Relaxed structures: ZnS0.125Te0.875/Cd0.875Mg0.125S0.6875Se0.3125 on InP(001)

Each layer is strained to the substrate's lattice, and an alloy is one quasirandom cell.

Bulk Cd0.875Mg0.125S0.6875Se0.3125, strained in its (001) plane (14 Cd, 2 Mg, 11 S and 5 Se atoms), relaxed in r2SCAN+rVV10:
32
Lattice="8.3226 0 0 0 8.3226 0 0 0 11.918" pbc="T T T"
Cd 4.141 4.165 0.644
Cd 0.071 0.059 0.749
Cd 0.017 4.099 0.687
Cd 4.088 8.318 0.706
Se 6.23 0.026 2.245
Se 6.232 4.143 2.237
Se 2.088 4.196 2.291
S 2.089 8.286 2.3
Mg 2.023 6.301 3.746
Cd 2.096 2.03 3.795
Cd 6.285 6.242 3.814
Cd 6.226 2.089 3.872
S 0.071 6.25 5.231
S 0.018 2.076 5.273
S 4.142 2.135 5.314
Se 4.089 6.19 5.267
Cd 4.16 0.045 6.742
Cd 0.016 4.173 6.721
Cd 0.005 8.313 6.724
Mg 4.161 4.104 6.754
S 2.14 4.138 8.136
S 6.197 4.14 8.131
S 2.078 0.021 8.187
S 6.246 0.018 8.18
Cd 2.084 2.095 9.647
Cd 2.142 6.227 9.575
Cd 6.177 6.232 9.591
Cd 6.238 2.087 9.664
S 0.012 2.065 11.108
S 4.15 2.065 11.13
Se 0.007 6.254 11.105
S 4.151 6.258 11.121

A superlattice of the two layers (21 Cd, 3 Mg, 19 S, 9 Se, 20 Te and 24 Zn atoms), relaxed in r2SCAN:
96
Lattice="8.3226 0 0 0 8.3226 0 0 0 36.2353" pbc="T T T"
Zn 4.126 4.109 0.731
Zn 0.05 4.131 0.767
Zn 0.171 0.029 0.927
Zn 4.006 0.045 0.91
S 2.11 0.047 2.336
Te 6.232 0.024 2.302
Te 2.109 4.127 2.347
Te 6.227 4.108 2.269
Zn 2.107 6.409 3.654
Zn 2.222 1.932 3.82
Zn 6.242 6.219 3.772
Zn 6.092 2.063 3.929
Te 0.02 2.045 5.291
S 4.135 2.048 5.276
Te 0.037 6.252 5.271
Te 4.141 6.25 5.287
Zn 4.146 0.148 6.703
Zn 4.141 3.988 6.682
Zn 0.022 4.148 6.821
Zn 8.307 8.304 6.865
Te 6.191 0.019 8.347
Te 2.119 4.14 8.345
Te 6.213 4.14 8.343
Te 2.109 0.013 8.352
Zn 2.091 2.083 9.924
Zn 6.245 2.062 9.949
Zn 2.106 6.233 9.91
Zn 6.217 6.261 9.923
Te 0.025 2.054 11.495
Te 4.15 2.068 11.508
Te 0.016 6.269 11.501
Te 4.147 6.283 11.514
Zn 0.001 4.142 13.034
Zn 4.181 4.178 13.022
Zn 0.161 0.026 13.149
Zn 4.013 0.02 13.138
S 2.103 0.048 14.542
Te 6.23 0.04 14.555
Te 6.234 4.127 14.612
Te 2.102 4.154 14.573
Zn 2.084 6.435 15.896
Zn 2.216 1.938 16.033
Zn 6.262 6.272 16.08
Zn 6.054 2.049 16.232
Te 0.033 2.028 17.527
S 4.082 2.016 17.504
Te 4.117 6.295 17.532
Te 0.063 6.31 17.554
Cd 4.094 4.015 19.118
Cd 4.074 0.13 19.277
Cd 0.061 4.149 19.292
Cd 0.075 0.032 19.453
Se 6.194 4.125 20.751
Se 6.187 0.049 20.865
Se 2.132 4.195 20.893
S 2.127 8.318 20.945
Mg 2.049 6.31 22.347
Cd 2.089 2.061 22.44
Cd 6.238 6.211 22.369
Cd 6.227 2.13 22.473
S 0.051 6.247 23.781
S 0.004 2.086 23.893
S 4.152 2.148 23.937
Se 4.086 6.181 23.889
Cd 0.014 4.198 25.321
Cd 0.001 8.294 25.315
Cd 4.159 0.047 25.352
Mg 4.156 4.104 25.382
S 2.133 4.14 26.748
S 6.197 4.142 26.737
S 2.071 0.016 26.802
S 6.249 0.013 26.79
Cd 2.143 6.221 28.204
Cd 6.172 6.228 28.204
Cd 2.086 2.097 28.269
Cd 6.235 2.088 28.271
S 0.004 2.086 29.723
Se 8.32 6.23 29.722
S 4.156 2.076 29.761
S 4.157 6.238 29.75
Cd 0.06 0.057 31.245
Cd 4.175 4.164 31.231
Cd 4.102 8.309 31.238
Cd 8.303 4.096 31.262
Se 6.247 0.012 32.775
Se 2.08 4.208 32.836
S 2.074 8.273 32.791
Se 6.238 4.14 32.885
Cd 2.085 2.013 34.281
Mg 1.988 6.323 34.268
Cd 6.335 6.288 34.428
Cd 6.247 2.022 34.468
S 4.102 2.026 35.836
Se 4.059 6.292 35.771
S 0.07 2.03 35.851
S 0.12 6.285 35.873
